Relaxed structures from a DFT study of Ni on Al's site in InAl7N8 (Cm)

They can include metastable forms and reference structures, such as a clean host or a free molecule. Learned potentials proposed many of the starting structures, and made any amorphous part.

A periodic cell (Al27In4N32Ni, charge -1, atomic moments summing to 1.8 μB), relaxed in r2SCAN:
64
Lattice="-5.0701 6.3149 5.4776 5.0701 6.3149 -5.4776 -5.1002 6.3149 -5.4806" pbc="T T T"
Al -0.037 11.046 -8.196
N -0.74 9.476 -7.442
Al -2.632 9.477 -7.317
Ni -2.542 12.627 -7.287
N -0.491 12.63 -7.289
Al -2.632 15.783 -7.316
N -2.991 6.316 -5.474
N 1.915 6.316 -5.454
N -3.174 9.477 -5.453
In 0.001 9.476 -5.49
N 2.109 9.489 -5.482
In -5.06 12.631 -5.502
N -3.175 15.784 -5.452
Al -0.035 6.315 -5.444
Al -5.126 9.479 -5.442
Al -0.053 12.631 -5.447
Al -5.126 15.781 -5.443
N -2.983 12.632 -5.327
N -0.684 7.786 -4.484
Al -2.555 7.897 -4.535
Al 2.531 7.903 -4.52
N -5.755 8.007 -4.469
N -5.757 10.948 -4.469
Al -2.547 11.047 -4.497
N -0.665 11.153 -4.457
Al -2.547 14.216 -4.496
N -5.757 14.313 -4.469
N -5.755 17.254 -4.469
N 1.851 4.658 -2.79
N 1.852 7.971 -2.787
N -3.178 4.712 -2.727
Al -0.02 4.749 -2.741
Al -5.107 7.9 -2.719
N -3.178 7.92 -2.727
Al -0.02 7.882 -2.74
Al -5.108 11.031 -2.726
N -3.195 11.022 -2.688
Al -0.015 11.067 -2.721
Al -5.108 14.23 -2.726
N -3.195 14.24 -2.688
N -0.727 6.315 -1.97
N -5.81 9.47 -1.965
N -0.725 12.63 -1.962
Al -2.501 3.166 -1.825
N -0.587 3.153 -1.813
Al -2.627 6.316 -1.828
Al -2.501 9.465 -1.826
N -0.587 9.478 -1.814
Al -7.587 12.63 -1.823
N -5.667 12.63 -1.818
Al -2.616 12.631 -1.826
N -3.155 6.315 0.034
In -5.068 9.47 -0.012
N -2.961 9.457 -0.006
Al -7.625 11.05 0.943
Al -2.534 4.745 0.955
N -5.735 7.793 1.021
Al -2.534 7.886 0.955
Al -2.54 11.042 0.956
N -5.754 11.16 0.993
N -3.173 4.77 2.768
Al -5.085 7.879 2.757
N -3.173 7.86 2.768
In -5.071 6.316 5.474

A periodic cell (Al27In4N32Ni, charge +1, atomic moments summing to 1.8 μB), relaxed in r2SCAN:
64
Lattice="-5.0701 6.3149 5.4776 5.0701 6.3149 -5.4776 -5.1002 6.3149 -5.4806" pbc="T T T"
Al -0.054 11.001 -8.217
N -0.739 9.461 -7.436
Al -2.619 9.452 -7.291
Ni -2.518 12.63 -7.297
N -0.605 12.63 -7.273
Al -2.62 15.808 -7.291
N -2.979 6.316 -5.476
N 1.909 6.315 -5.458
In 0.003 9.467 -5.484
N 2.112 9.474 -5.47
N -2.945 12.63 -5.456
Al -0.044 6.316 -5.447
Al -5.125 9.472 -5.447
N -3.173 9.466 -5.448
Al -0.041 12.631 -5.394
Al -5.125 15.788 -5.447
N -3.173 15.795 -5.448
N -0.676 7.785 -4.466
Al -2.559 7.886 -4.525
Al 2.539 7.884 -4.544
N -5.76 8.001 -4.475
N -5.745 10.952 -4.479
Al -2.534 11.012 -4.512
N -0.668 11.149 -4.461
Al -2.534 14.248 -4.512
N -5.745 14.308 -4.479
N -5.76 17.259 -4.475
N -3.207 4.727 -2.708
N 1.895 4.729 -2.726
Al -0.04 4.756 -2.727
Al -5.124 7.945 -2.739
N -3.207 7.904 -2.707
Al -0.04 7.876 -2.727
N 1.895 7.902 -2.726
Al -5.106 11.044 -2.727
N -3.19 11.032 -2.719
Al -0.018 11.068 -2.718
Al -5.106 14.217 -2.727
N -3.19 14.229 -2.719
N -0.729 6.316 -1.964
N -5.809 9.485 -1.959
N -0.723 12.63 -1.964
Al -2.51 3.158 -1.824
N -0.582 3.165 -1.818
Al -2.616 6.315 -1.822
Al -2.51 9.473 -1.824
N -0.583 9.467 -1.818
Al -7.586 12.63 -1.829
N -5.669 12.63 -1.82
Al -2.61 12.631 -1.832
N -3.169 6.316 0.024
In 0.016 6.315 -0.029
In -5.068 9.479 -0.006
N -2.958 9.471 0.007
Al -2.531 11.061 0.933
Al -2.536 4.74 0.954
N -5.738 7.798 1.017
Al -2.536 7.891 0.954
Al -7.629 11.061 0.953
N -5.746 11.162 1.011
N -3.173 4.756 2.761
Al -5.088 7.878 2.76
N -3.173 7.875 2.761
In -5.058 6.315 5.463

A periodic cell (Al27In4N32Ni, charge +1, atomic moments summing to 3.4 μB), relaxed in r2SCAN:
64
Lattice="-5.0701 6.3149 5.4776 5.0701 6.3149 -5.4776 -5.1002 6.3149 -5.4806" pbc="T T T"
Al -0.04 11.021 -8.208
N -0.741 9.468 -7.439
Al -2.621 9.459 -7.296
Ni -2.534 12.63 -7.308
N -0.559 12.63 -7.284
Al -2.621 15.802 -7.296
N -2.975 6.316 -5.473
N 1.912 6.316 -5.455
N -3.176 9.467 -5.454
In -0.002 9.471 -5.488
N 2.11 9.478 -5.467
N -3.176 15.794 -5.454
Al -0.039 6.315 -5.443
Al -5.125 9.465 -5.448
N -2.95 12.63 -5.445
Al -0.024 12.63 -5.428
Al -5.126 15.796 -5.448
N -0.673 7.786 -4.471
Al -2.555 7.892 -4.523
Al 2.541 7.888 -4.539
N -5.756 8.002 -4.47
N -5.738 10.945 -4.472
Al -2.549 11.007 -4.505
N -0.677 11.162 -4.47
N -5.738 14.315 -4.473
Al -2.55 14.254 -4.506
N -5.756 17.259 -4.47
N -3.193 4.718 -2.715
N 1.876 4.728 -2.735
Al -0.045 4.751 -2.725
Al -5.11 7.925 -2.73
N -3.193 7.913 -2.715
Al -0.045 7.88 -2.725
N 1.876 7.904 -2.735
Al -5.106 11.037 -2.718
N -3.19 11.031 -2.709
Al -0.024 11.069 -2.72
Al -5.106 14.224 -2.719
N -3.19 14.23 -2.709
N -0.727 6.316 -1.963
N -5.811 9.478 -1.961
N -0.718 12.63 -1.959
Al -2.506 3.162 -1.824
N -0.586 3.156 -1.817
Al -2.622 6.316 -1.828
Al -2.506 9.469 -1.824
N -0.586 9.475 -1.817
Al -7.591 12.63 -1.828
N -5.67 12.63 -1.818
Al -2.609 12.631 -1.827
N -3.151 6.316 0.03
In -0.012 6.315 -0.019
In -5.073 9.475 -0.01
N -2.96 9.468 0.01
In -10.158 12.63 -0.009
Al -2.53 11.058 0.938
Al -2.532 4.74 0.953
N -5.747 7.783 1.008
Al -2.532 7.892 0.953
Al -7.625 11.054 0.954
N -5.743 11.16 1.007
N -3.174 4.756 2.756
Al -5.095 7.876 2.758
N -3.174 7.875 2.756

A periodic cell (Al27In4N32Ni, charge +3), relaxed in r2SCAN:
64
Lattice="-5.0701 6.3149 5.4776 5.0701 6.3149 -5.4776 -5.1002 6.3149 -5.4806" pbc="T T T"
Al -0.039 10.969 -8.224
N -0.734 9.449 -7.427
Al -2.599 9.421 -7.254
Ni -2.503 12.622 -7.313
N -0.644 12.62 -7.28
Al -2.597 15.818 -7.253
N -2.936 12.62 -5.561
N -2.962 6.302 -5.467
N 1.915 6.304 -5.459
In 0.01 9.453 -5.478
N 2.116 9.455 -5.453
Al -0.034 6.304 -5.446
N -3.171 9.447 -5.44
Al -5.12 9.459 -5.445
Al -0.027 12.618 -5.371
Al -5.122 15.779 -5.443
N -3.174 15.79 -5.441
Al 2.564 7.854 -4.571
N -0.66 7.771 -4.453
Al -2.552 7.87 -4.511
N -5.75 7.986 -4.474
N -5.739 10.935 -4.471
Al -2.526 10.965 -4.508
N -0.674 11.136 -4.459
N -5.739 14.302 -4.47
Al -2.525 14.275 -4.508
N -5.752 17.253 -4.473
N -3.205 4.716 -2.693
Al -0.081 4.751 -2.701
N 1.901 4.788 -2.681
N 1.903 7.821 -2.681
N -3.203 7.893 -2.695
Al -0.082 7.855 -2.7
Al -5.107 7.955 -2.748
Al -5.099 11.038 -2.72
N -3.185 11.026 -2.728
Al -0.018 11.054 -2.71
Al -5.099 14.2 -2.719
N -3.185 14.211 -2.729
N -5.803 9.474 -1.95
N -0.714 12.618 -1.959
N -0.741 6.303 -1.933
Al -2.508 3.141 -1.818
N -0.577 3.153 -1.811
Al -2.628 6.305 -1.802
Al -2.507 9.466 -1.816
N -0.576 9.454 -1.81
Al -7.573 12.62 -1.821
N -5.663 12.619 -1.814
Al -2.6 12.619 -1.837
N -3.173 6.304 0.041
In -0.009 6.302 -0.002
In -5.064 9.469 -0.001
N -2.956 9.469 0.025
In -10.139 12.618 -0.018
Al -2.509 11.068 0.91
Al -2.532 4.725 0.962
N -5.744 7.786 1.018
Al -2.532 7.884 0.963
Al -7.623 11.05 0.969
N -5.732 11.153 1.024
N -3.172 4.732 2.767
Al -5.089 7.868 2.767
N -3.173 7.877 2.767

A periodic cell (Al27In4N32Ni, charge -3), relaxed in r2SCAN:
64
Lattice="-5.0701 6.3149 5.4776 5.0701 6.3149 -5.4776 -5.1002 6.3149 -5.4806" pbc="T T T"
Al -0.048 11.01 -8.188
Ni -2.183 13.003 -7.566
N -0.744 9.439 -7.439
Al -2.642 9.489 -7.325
Al -2.618 15.701 -7.307
N -0.275 12.548 -7.224
In -4.994 12.628 -5.589
Al -0.05 6.309 -5.452
In 5.039 6.304 -5.457
N -3.175 9.476 -5.463
In 0.015 9.454 -5.482
N 2.119 9.451 -5.466
N -3.189 15.777 -5.451
N -2.956 12.624 -5.36
Al -0.04 12.604 -5.407
N -0.742 7.771 -4.509
Al -2.608 7.892 -4.533
N -5.721 8.04 -4.516
N -5.743 10.965 -4.493
Al -2.545 11.06 -4.534
Al -2.539 14.186 -4.542
N -5.749 14.287 -4.486
N -5.753 17.222 -4.47
Al 2.556 7.825 -4.427
N -0.661 11.122 -4.434
N 1.773 4.562 -2.808
Al -0.041 4.74 -2.751
N 1.687 8.052 -2.815
N -3.178 4.659 -2.738
Al -5.234 7.857 -2.7
N -3.225 7.927 -2.734
Al -0.116 7.871 -2.747
Al -5.098 11.043 -2.75
N -3.194 11.021 -2.707
Al -0.011 11.038 -2.703
Al -5.104 14.213 -2.744
N -3.193 14.221 -2.702
N -0.813 6.294 -1.987
N -5.792 9.518 -1.965
N -0.723 12.616 -1.957
Al -2.507 3.136 -1.816
N -0.61 3.138 -1.816
Al -2.742 6.3 -1.82
Al -2.545 9.458 -1.826
N -0.644 9.477 -1.803
Al -7.597 12.606 -1.819
N -5.675 12.628 -1.83
Al -2.618 12.618 -1.836
Al -0.016 3.181 0.014
Al -0.037 9.448 0.026
In -5.062 9.465 -0.01
N -2.959 9.452 0.003
N -8.089 12.612 0.005
N -3.178 12.613 0
N -3.139 6.297 0.083
Al -7.644 11.03 0.942
Al -2.52 4.716 0.969
N -5.721 7.787 1.037
Al -2.525 7.877 0.964
Al -2.547 11.067 1.02
N -5.781 11.157 0.975
N -3.168 4.745 2.786
N -3.168 7.834 2.783
Al -5.077 7.874 2.771

A periodic cell (Al27In4N32Ni, charge -2, atomic moments summing to 1 μB), relaxed in r2SCAN:
64
Lattice="-5.0701 6.3149 5.4776 5.0701 6.3149 -5.4776 -5.1002 6.3149 -5.4806" pbc="T T T"
Al -0.049 11.041 -8.168
N -0.717 9.444 -7.435
Al -2.614 9.515 -7.298
N -0.387 12.63 -7.253
Al -2.638 15.753 -7.318
Ni -2.408 12.276 -7.223
N -3.003 6.309 -5.468
N 1.913 6.31 -5.46
In 5.057 6.311 -5.464
In 0.01 9.465 -5.476
N 2.117 9.488 -5.48
In -5.023 12.629 -5.533
Al -0.036 6.31 -5.442
Al -5.128 9.469 -5.435
N -3.183 9.455 -5.438
Al -0.039 12.624 -5.426
Al -5.124 15.776 -5.435
N -3.175 15.784 -5.445
N -2.974 12.639 -5.31
N -0.697 7.774 -4.485
Al -2.563 7.887 -4.525
Al 2.518 7.897 -4.485
N -5.761 8.002 -4.454
N -5.746 10.949 -4.471
Al -2.533 11.049 -4.53
Al -2.537 14.209 -4.507
N -5.747 14.302 -4.468
N -5.758 17.243 -4.454
N -0.647 11.142 -4.435
N 1.789 4.578 -2.846
N 1.81 8.026 -2.805
N -3.177 4.696 -2.725
Al -0.044 4.742 -2.746
Al -5.12 7.889 -2.699
N -3.18 7.919 -2.724
Al -0.011 7.877 -2.737
Al -5.099 11.024 -2.728
N -3.187 11.016 -2.696
Al -0.002 11.057 -2.701
Al -5.095 14.212 -2.728
N -3.186 14.232 -2.69
N -0.75 6.31 -1.973
N -5.807 9.472 -1.958
N -0.717 12.627 -1.951
N -0.599 3.145 -1.801
Al -2.506 3.156 -1.82
Al -2.656 6.31 -1.815
Al -2.501 9.46 -1.829
N -0.597 9.477 -1.798
Al -7.587 12.629 -1.815
N -5.664 12.62 -1.816
Al -2.61 12.624 -1.833
N -2.956 9.444 -0.011
In -5.063 9.465 -0.007
N -3.135 6.311 0.064
Al -7.637 11.044 0.947
Al -2.522 4.737 0.971
N -5.721 7.793 1.038
Al -2.523 7.884 0.973
Al -2.546 11.034 0.955
N -5.772 11.156 0.983
N -3.162 4.773 2.786
Al -5.069 7.881 2.774
N -3.158 7.862 2.789

A periodic cell (Al27In4N32Ni, atomic moments summing to 2.6 μB), relaxed in r2SCAN:
64
Lattice="-5.0701 6.3149 5.4776 5.0701 6.3149 -5.4776 -5.1002 6.3149 -5.4806" pbc="T T T"
Al -0.035 11.026 -8.205
N -0.739 9.471 -7.439
Al -2.624 9.466 -7.3
Ni -2.514 12.63 -7.309
N -0.539 12.63 -7.29
Al -2.624 15.795 -7.3
N -2.983 6.316 -5.472
N 1.913 6.316 -5.453
N -3.173 9.47 -5.451
In -0.001 9.472 -5.486
N 2.107 9.477 -5.474
N -3.173 15.791 -5.45
Al -0.04 6.316 -5.443
Al -5.126 9.474 -5.443
N -2.983 12.63 -5.43
Al -0.041 12.63 -5.427
Al -5.126 15.787 -5.443
N -0.675 7.786 -4.472
Al -2.552 7.892 -4.526
Al 2.536 7.894 -4.531
N -5.757 8.002 -4.469
N -5.754 10.946 -4.47
Al -2.545 11.036 -4.518
N -0.67 11.155 -4.462
Al -2.545 14.224 -4.518
N -5.754 14.315 -4.47
N -5.757 17.258 -4.468
N -3.188 4.716 -2.716
N 1.872 4.711 -2.74
Al -0.035 4.753 -2.726
Al -5.105 7.919 -2.728
N -3.188 7.915 -2.717
Al -0.035 7.878 -2.726
N 1.872 7.92 -2.74
Al -5.107 11.036 -2.726
N -3.192 11.032 -2.712
Al -0.02 11.068 -2.721
Al -5.107 14.225 -2.726
N -3.192 14.229 -2.712
N -0.731 6.315 -1.965
N -5.809 9.474 -1.962
N -0.724 12.63 -1.961
Al -2.505 3.158 -1.826
N -0.586 3.156 -1.814
Al -2.621 6.316 -1.825
Al -2.505 9.473 -1.826
N -0.586 9.475 -1.814
Al -7.589 12.631 -1.825
N -5.669 12.63 -1.819
Al -2.612 12.63 -1.829
N -3.158 6.315 0.031
In 0.015 6.315 -0.02
In -5.072 9.474 -0.008
N -2.963 9.469 0.004
Al -2.534 11.052 0.946
Al -2.534 4.739 0.954
N -5.74 7.79 1.015
Al -2.534 7.892 0.954
Al -7.622 11.054 0.952
N -5.745 11.161 1.006
N -3.174 4.759 2.765
Al -5.09 7.877 2.757
N -3.174 7.872 2.764
In -5.062 6.315 5.468

A periodic cell (Al27In4N32Ni, charge +2, atomic moments summing to 0.9 μB), relaxed in r2SCAN:
64
Lattice="-5.0701 6.3149 5.4776 5.0701 6.3149 -5.4776 -5.1002 6.3149 -5.4806" pbc="T T T"
Al -0.05 10.994 -8.222
N -0.74 9.463 -7.433
Al -2.609 9.452 -7.268
Ni -2.523 12.631 -7.289
N -0.636 12.631 -7.265
Al -2.609 15.81 -7.268
N -2.976 6.316 -5.472
Al -0.042 6.316 -5.451
N 1.91 6.316 -5.467
In 0.003 9.466 -5.483
N 2.111 9.47 -5.461
N -2.936 12.631 -5.487
Al -5.124 9.477 -5.445
N -3.175 9.471 -5.443
Al -0.041 12.631 -5.382
Al -5.125 15.786 -5.445
N -3.175 15.791 -5.444
Al 2.549 7.873 -4.567
N -0.675 7.782 -4.465
Al -2.56 7.885 -4.52
N -5.758 8.001 -4.476
N -5.744 10.953 -4.474
Al -2.531 11.001 -4.499
N -0.671 11.146 -4.457
N -5.744 14.309 -4.474
Al -2.531 14.261 -4.499
N -5.758 17.261 -4.476
N -3.211 4.73 -2.703
Al -0.069 4.769 -2.72
N 1.896 4.791 -2.72
N 1.895 7.842 -2.72
N -3.211 7.903 -2.703
Al -0.069 7.863 -2.721
Al -5.121 7.953 -2.744
Al -5.104 11.046 -2.723
N -3.189 11.032 -2.717
Al -0.022 11.065 -2.713
Al -5.105 14.216 -2.723
N -3.19 14.23 -2.717
N -5.811 9.484 -1.955
N -0.719 12.631 -1.962
N -0.744 6.316 -1.947
Al -2.512 3.16 -1.821
N -0.58 3.172 -1.816
Al -2.628 6.316 -1.809
Al -2.512 9.472 -1.82
N -0.58 9.46 -1.816
Al -7.58 12.631 -1.821
N -5.669 12.631 -1.82
Al -2.606 12.631 -1.837
N -3.175 6.316 0.036
In 0.007 6.315 -0.019
In -5.068 9.481 -0.005
N -2.96 9.477 0.016
In -10.149 12.631 -0.021
Al -2.521 11.075 0.911
Al -2.536 4.738 0.957
N -5.741 7.801 1.021
Al -2.536 7.895 0.957
Al -7.63 11.062 0.957
N -5.745 11.165 1.013
N -3.175 4.745 2.764
Al -5.092 7.882 2.765
N -3.175 7.888 2.765

A periodic cell (Al27In4N32Ni, charge -1, atomic moments summing to 1.8 μB), relaxed in r2SCAN:
64
Lattice="-5.0701 6.3149 5.4776 5.0701 6.3149 -5.4776 -5.1002 6.3149 -5.4806" pbc="T T T"
Al -0.036 11.038 -8.201
N -0.738 9.473 -7.449
Al -2.633 9.482 -7.308
Al -2.524 12.628 -7.298
N -0.609 12.622 -7.287
Al -2.633 15.791 -7.301
In -5.046 6.333 -5.487
N 1.918 6.314 -5.46
In -0.039 9.45 -5.478
N 2.097 9.471 -5.479
N -3.205 9.566 -5.514
In -5.089 12.624 -5.482
N -2.983 12.645 -5.467
Al -0.051 6.313 -5.446
Al -5.109 9.481 -5.449
Al -0.039 12.622 -5.438
Al -5.125 15.793 -5.439
N -3.177 15.774 -5.447
N -0.591 7.764 -4.46
Ni -2.59 7.881 -4.477
Al 2.53 7.892 -4.528
N -5.752 8.01 -4.461
N -5.766 10.941 -4.466
Al -2.56 11.045 -4.534
N -0.678 11.157 -4.465
Al -2.549 14.21 -4.523
N -5.757 14.318 -4.468
N -5.748 17.271 -4.469
N -3.189 4.727 -2.717
Al -0.02 4.758 -2.726
N 1.894 4.771 -2.727
Al -5.108 7.92 -2.702
Al -0.017 7.872 -2.723
N 1.907 7.876 -2.705
Al -5.104 11.034 -2.729
N -3.188 11.033 -2.714
Al -0.023 11.068 -2.724
Al -5.104 14.225 -2.725
N -3.189 14.229 -2.716
N -3.24 7.931 -2.543
N -0.726 6.313 -1.951
N -5.821 9.488 -1.953
N -0.722 12.631 -1.959
Al -7.585 12.619 -1.851
Al -2.513 3.163 -1.826
N -0.595 3.159 -1.825
Al -2.617 6.324 -1.805
Al -2.505 9.475 -1.806
N -0.579 9.473 -1.811
N -5.662 12.628 -1.835
Al -2.609 12.628 -1.825
N -8.036 12.537 -0.074
In -5.057 9.466 -0.013
N -2.952 9.489 0.037
N -3.161 6.304 0.053
Al -7.611 11.046 0.943
Al -2.542 4.722 0.952
N -5.739 7.783 1.009
Al -2.536 7.896 0.959
N -5.733 11.145 1.01
Al -2.526 11.071 0.953
N -3.184 4.74 2.746
Al -5.093 7.877 2.755
N -3.178 7.877 2.761

A periodic cell (Al27In4N32Ni, charge +1, atomic moments summing to 1.7 μB), relaxed in r2SCAN:
64
Lattice="-5.0701 6.3149 5.4776 5.0701 6.3149 -5.4776 -5.1002 6.3149 -5.4806" pbc="T T T"
Al -0.034 11.039 -8.201
N -0.737 9.47 -7.439
Al -2.623 9.47 -7.331
Al -2.524 12.63 -7.305
N -0.595 12.636 -7.297
Al -2.63 15.795 -7.304
In -5.075 6.334 -5.478
N -3.196 9.499 -5.469
In -0.031 9.468 -5.487
N 2.079 9.465 -5.461
In -5.092 12.626 -5.472
N -2.982 12.631 -5.474
N -3.17 15.799 -5.451
N 1.899 6.321 -5.448
Al -0.039 12.63 -5.441
Al -5.121 15.794 -5.439
N -0.702 7.737 -4.453
Ni -2.552 7.901 -4.528
Al 2.528 7.889 -4.519
N -5.765 8.004 -4.467
N -5.773 10.938 -4.465
Al -2.547 11.069 -4.504
N -0.671 11.152 -4.461
Al -2.548 14.21 -4.52
N -5.753 14.324 -4.469
N -5.746 17.273 -4.472
N -3.189 4.719 -2.71
Al -0.015 4.749 -2.718
N 1.9 4.757 -2.714
Al -5.123 7.918 -2.727
N -3.178 7.925 -2.687
Al -0.034 7.87 -2.674
N 1.878 7.88 -2.717
Al -5.107 11.03 -2.728
N -3.19 11.042 -2.71
Al -0.018 11.073 -2.716
Al -5.096 14.228 -2.731
N -3.187 14.229 -2.714
N -5.81 9.473 -1.96
N -0.721 6.303 -1.948
Al -7.569 12.645 -1.872
N -0.714 12.631 -1.944
Al -2.514 3.153 -1.823
N -0.591 3.157 -1.809
Al -2.6 6.297 -1.815
Al -2.493 9.504 -1.814
N -0.582 9.477 -1.813
N -5.663 12.631 -1.828
Al -2.612 12.638 -1.822
Al -0.053 3.16 0.037
N -3.16 6.316 0.028
In -5.07 9.452 -0.01
N -2.96 9.478 0.009
N -8.002 12.632 -0.01
Al -5.11 12.58 0.009
Al -2.531 7.898 0.947
Al -2.55 4.738 0.958
N -5.744 7.776 1.016
Al -7.593 11.029 0.982
N -5.729 11.14 1.015
Al -2.536 11.059 0.954
N -3.177 4.764 2.774
Al -5.095 7.877 2.756
N -3.177 7.88 2.756

A periodic cell (Al27In4N32Ni, charge +1, atomic moments summing to 3.4 μB), relaxed in r2SCAN:
64
Lattice="-5.0701 6.3149 5.4776 5.0701 6.3149 -5.4776 -5.1002 6.3149 -5.4806" pbc="T T T"
Al -0.036 11.036 -8.198
N -0.738 9.468 -7.442
Al -2.623 9.472 -7.327
Al -2.523 12.628 -7.302
N -0.603 12.628 -7.296
Al -2.63 15.789 -7.302
In -5.097 6.326 -5.48
N 1.916 6.317 -5.451
N -3.179 9.51 -5.47
In -0.016 9.48 -5.495
N 2.091 9.471 -5.465
In -5.091 12.626 -5.478
N -2.982 12.631 -5.472
Al -0.037 12.631 -5.449
Al -5.121 15.786 -5.44
N -3.171 15.783 -5.449
N -0.662 7.766 -4.46
Ni -2.564 7.898 -4.514
Al 2.53 7.895 -4.518
N -5.76 8.007 -4.467
N -5.763 10.939 -4.468
Al -2.549 11.067 -4.512
N -0.671 11.159 -4.457
Al -2.555 14.204 -4.521
N -5.76 14.318 -4.47
N -5.745 17.263 -4.469
N -3.191 4.714 -2.705
Al -0.015 4.758 -2.709
N 1.896 4.757 -2.718
Al -5.129 7.909 -2.722
N -3.209 7.919 -2.677
Al -0.019 7.874 -2.69
N 1.891 7.876 -2.711
Al -5.107 11.029 -2.729
N -3.19 11.04 -2.711
Al -0.012 11.068 -2.714
Al -5.101 14.226 -2.732
N -3.187 14.224 -2.712
N -0.724 6.313 -1.954
N -5.81 9.475 -1.957
N -0.71 12.63 -1.955
Al -7.585 12.635 -1.858
Al -2.508 3.151 -1.819
N -0.587 3.159 -1.816
Al -2.604 6.299 -1.817
Al -2.495 9.494 -1.819
N -0.583 9.474 -1.813
N -5.67 12.631 -1.822
Al -2.605 12.634 -1.825
Al -0.041 3.16 0.036
N -3.16 6.318 0.028
In -5.077 9.464 -0.014
N -2.967 9.483 0.013
N -8.031 12.599 0.002
Al -5.085 12.614 0.003
Al -2.541 4.738 0.956
N -5.745 7.785 1.013
Al -2.536 7.894 0.953
Al -7.626 11.02 0.978
Al -2.53 11.059 0.956
N -5.745 11.173 1.015
N -3.173 4.754 2.767
Al -5.09 7.88 2.756
N -3.177 7.878 2.763

A periodic cell (Al27In4N32Ni, charge +3), relaxed in r2SCAN:
64
Lattice="-5.0701 6.3149 5.4776 5.0701 6.3149 -5.4776 -5.1002 6.3149 -5.4806" pbc="T T T"
Al -0.032 11.036 -8.208
Al -2.6 9.457 -7.365
N -0.728 9.465 -7.441
Al -2.52 12.625 -7.319
N -0.587 12.637 -7.312
Al -2.619 15.794 -7.317
N 1.891 6.317 -5.454
In 0.002 9.497 -5.51
N 2.091 9.47 -5.464
N -2.98 12.619 -5.488
Al -0.026 12.638 -5.463
N -3.16 15.803 -5.465
N -2.94 6.36 -5.431
N -3.166 9.456 -5.43
Al -5.115 15.787 -5.449
Ni -2.545 7.914 -4.553
N -0.768 7.758 -4.475
Al 2.521 7.887 -4.53
N -5.774 7.993 -4.489
N -5.759 10.944 -4.481
Al -2.521 11.095 -4.484
N -0.651 11.16 -4.469
Al -2.547 14.206 -4.524
N -5.751 14.321 -4.479
N -5.746 17.262 -4.478
Al -5.154 7.901 -2.756
N -3.168 7.916 -2.781
N -3.19 4.705 -2.709
N 1.907 4.746 -2.718
Al -0.005 4.75 -2.725
Al -0.022 7.887 -2.661
N 1.877 7.88 -2.731
Al -5.097 11.03 -2.742
N -3.185 11.049 -2.716
Al 0.002 11.078 -2.722
Al -5.086 14.227 -2.744
N -3.179 14.227 -2.721
N -0.717 6.311 -1.974
N -5.794 9.467 -1.981
N -0.703 12.635 -1.956
Al -7.556 12.66 -1.891
Al -2.505 3.144 -1.829
N -0.575 3.158 -1.818
Al -2.586 6.263 -1.831
Al -2.47 9.534 -1.833
N -0.571 9.487 -1.825
N -5.664 12.63 -1.838
Al -2.607 12.646 -1.829
Al -0.087 3.152 0.026
N -3.151 6.324 0
In 0.011 6.32 -0.012
In -5.073 9.451 -0.026
N -2.964 9.47 -0.023
Al -5.097 12.564 -0.03
In -0.005 12.633 -0.005
Al -2.526 7.896 0.93
Al -2.536 11.048 0.942
Al -2.54 4.748 0.951
N -5.745 7.779 1.003
Al -7.598 11.002 1.004
N -5.734 11.153 1.002
Al -5.085 7.882 2.742
N -3.172 7.879 2.747
N -3.158 4.773 2.775

A periodic cell (Al27In4N32Ni, charge -3), relaxed in r2SCAN:
64
Lattice="-5.0701 6.3149 5.4776 5.0701 6.3149 -5.4776 -5.1002 6.3149 -5.4806" pbc="T T T"
Al -0.029 11.056 -8.214
N -0.754 9.486 -7.468
Al -2.649 9.511 -7.312
N -0.617 12.634 -7.297
Al -2.525 12.655 -7.303
Al -2.628 15.814 -7.302
N -3.266 9.714 -5.588
Al -0.122 6.313 -5.454
N 1.891 6.32 -5.476
In -0.152 9.427 -5.46
Al -5.105 9.507 -5.453
N 2.014 9.484 -5.491
In -5.077 12.639 -5.486
Al -0.025 12.633 -5.458
N -2.972 12.687 -5.467
In -4.915 6.441 -5.374
Al -5.102 15.833 -5.446
N -3.163 15.781 -5.438
Al -2.57 11.067 -4.554
Al 2.438 7.918 -4.531
N -5.885 8.103 -4.478
N -5.79 10.973 -4.475
N -0.685 11.189 -4.46
Al -2.533 14.234 -4.526
N -5.748 14.348 -4.488
N -5.737 17.307 -4.488
N -0.593 7.738 -4.441
Ni -2.807 7.343 -4.203
N 1.902 4.802 -2.751
Al -5.063 7.913 -2.787
N -3.202 4.652 -2.679
Al -0.008 4.761 -2.729
Al -0.042 7.879 -2.73
N 1.884 7.896 -2.681
Al -5.097 11.04 -2.749
N -3.177 11.067 -2.722
Al -0.013 11.101 -2.716
Al -5.092 14.249 -2.743
N -3.176 14.225 -2.723
N -3.247 8.004 -2.419
N -5.817 9.495 -1.975
Al -2.618 6.335 -1.908
N -0.709 6.307 -1.942
Al -7.561 12.625 -1.933
N -5.637 12.647 -1.889
N -0.689 12.654 -1.903
Al -2.522 3.143 -1.805
N -0.606 3.161 -1.836
Al -2.481 9.521 -1.805
N -0.563 9.504 -1.811
Al -2.585 12.644 -1.81
N -7.927 12.419 -0.212
N -3.152 6.315 0.021
In -5.041 9.466 -0.045
N -2.937 9.531 0.039
Al -2.565 4.723 0.909
Al -2.529 7.917 0.917
Al -2.513 11.113 0.942
N -5.723 7.79 1.006
Al -7.6 11.088 0.982
N -5.713 11.116 1.015
N -3.183 4.742 2.698
N -3.173 7.9 2.722
Al -5.087 7.883 2.76
